Relaxed crystal structures

BaCa(O2)2 (C2/m), relaxed in r2SCAN:
{"group": "C2/m", "cell": {"a": 7.844, "b": 3.476, "c": 7.167, "beta": 118.59}, "sites": [["Ba", "2a", 0, 0, 0], ["Ca", "2c", 0, 0, 0.5], ["O", "4i", 0.3835, 0, 0.2142], ["O", "4i", 0.5994, 0, 0.3391]]}

Ca15RuO16 (Im-3m), relaxed in r2SCAN:
{"group": "Im-3m", "cell": {"a": 9.505}, "sites": [["Ru", "2a", 0, 0, 0], ["Ca", "6b", 0, 0.5, 0.5], ["Ca", "24h", 0, 0.247, 0.247], ["O", "12e", 0.2424, 0, 0], ["O", "12d", 0.25, 0, 0.5], ["O", "8c", 0.25, 0.25, 0.25]]}

Ca15OsO16 (Im-3m), relaxed in r2SCAN:
{"group": "Im-3m", "cell": {"a": 9.498}, "sites": [["Os", "2a", 0, 0, 0], ["Ca", "6b", 0, 0.5, 0.5], ["Ca", "24h", 0, 0.2468, 0.2468], ["O", "12e", 0.2423, 0, 0], ["O", "12d", 0.25, 0, 0.5], ["O", "8c", 0.25, 0.25, 0.25]]}

Ca18OsO19 (R-3), relaxed in r2SCAN:
{"group": "R-3", "cell": {"a": 14.659, "c": 8.239}, "sites": [["Os", "3a", 0, 0, 0], ["Ca", "18f", 0.1557, 0.8962, -0.0002], ["Ca", "18f", 0.3157, 0.7877, -0.0044], ["Ca", "18f", 0.2457, 0.2807, 0.3348], ["O", "3b", 0, 0, 0.5], ["O", "18f", 0.1186, 0.1356, 0.1612], ["O", "18f", 0.3686, 0.4204, 0.5], ["O", "18f", 0.1581, 0.8947, 0.4997]]}

Ca15OsO16 (P4/mmm), relaxed in r2SCAN:
{"group": "P4/mmm", "cell": {"a": 6.715, "c": 9.502}, "sites": [["Os", "1a", 0, 0, 0], ["Ca", "1c", 0.5, 0.5, 0], ["Ca", "2f", 0, 0.5, 0], ["Ca", "8r", 0.2467, 0.2467, 0.2459], ["Ca", "1b", 0, 0, 0.5], ["Ca", "1d", 0.5, 0.5, 0.5], ["Ca", "2e", 0, 0.5, 0.5], ["O", "4j", 0.2436, 0.2436, 0], ["O", "2g", 0, 0, 0.2418], ["O", "2h", 0.5, 0.5, 0.2457], ["O", "4i", 0, 0.5, 0.2489], ["O", "4k", 0.2485, 0.2485, 0.5]]}

CaIr2O4 (Fd-3m), relaxed in r2SCAN:
{"group": "Fd-3m", "origin": 2, "cell": {"a": 8.977}, "sites": [["Ca", "8a", 0.125, 0.125, 0.125], ["Ir", "16d", 0.5, 0.5, 0.5], ["O", "32e", 0.2706, 0.2706, 0.2706]]}

Ca15OsO16 (Cmmm), relaxed in r2SCAN:
{"group": "Cmmm", "cell": {"a": 13.494, "b": 13.387, "c": 9.502}, "sites": [["Os", "4g", 0.1275, 0, 0], ["Ca", "4g", 0.3728, 0, 0], ["Ca", "8p", 0.1247, 0.2438, 0], ["O", "4i", 0, 0.1067, 0], ["O", "4i", 0, 0.3708, 0], ["O", "8p", 0.2491, 0.1226, 0], ["Ca", "4h", 0.1253, 0, 0.5], ["Ca", "4h", 0.3751, 0, 0.5], ["Ca", "8q", 0.125, 0.2492, 0.5], ["O", "4j", 0, 0.1225, 0.5], ["O", "4j", 0, 0.3741, 0.5], ["O", "8q", 0.2493, 0.1243, 0.5], ["O", "8o", 0.1254, 0, 0.2416], ["O", "8o", 0.3752, 0, 0.2494], ["O", "16r", 0.1247, 0.2484, 0.2473], ["Ca", "8n", 0, 0.1206, 0.2432], ["Ca", "8n", 0, 0.374, 0.2489], ["Ca", "16r", 0.2488, 0.1234, 0.2458]]}

Ca15OsO16 (Cmcm), relaxed in r2SCAN:
{"group": "Cmcm", "cell": {"a": 13.438, "b": 13.432, "c": 9.495}, "sites": [["Os", "4c", 0, 0.1245, 0.25], ["Ca", "4c", 0, 0.3713, 0.25], ["Ca", "4c", 0, 0.6256, 0.25], ["Ca", "4c", 0, 0.8788, 0.25], ["Ca", "8g", 0.2463, 0.1249, 0.25], ["Ca", "8g", 0.2503, 0.375, 0.25], ["Ca", "8e", 0.1219, 0, 0], ["Ca", "8e", 0.3747, 0, 0], ["Ca", "16h", 0.1233, 0.2479, 0.0032], ["O", "8g", 0.1204, 0.0033, 0.25], ["O", "8g", 0.1212, 0.2459, 0.25], ["O", "8g", 0.1262, 0.4993, 0.25], ["O", "8g", 0.1248, 0.7523, 0.25], ["O", "8f", 0, 0.1243, 0.0075], ["O", "8f", 0, 0.3744, 0.0001], ["O", "16h", 0.2495, 0.125, -0.0014]]}
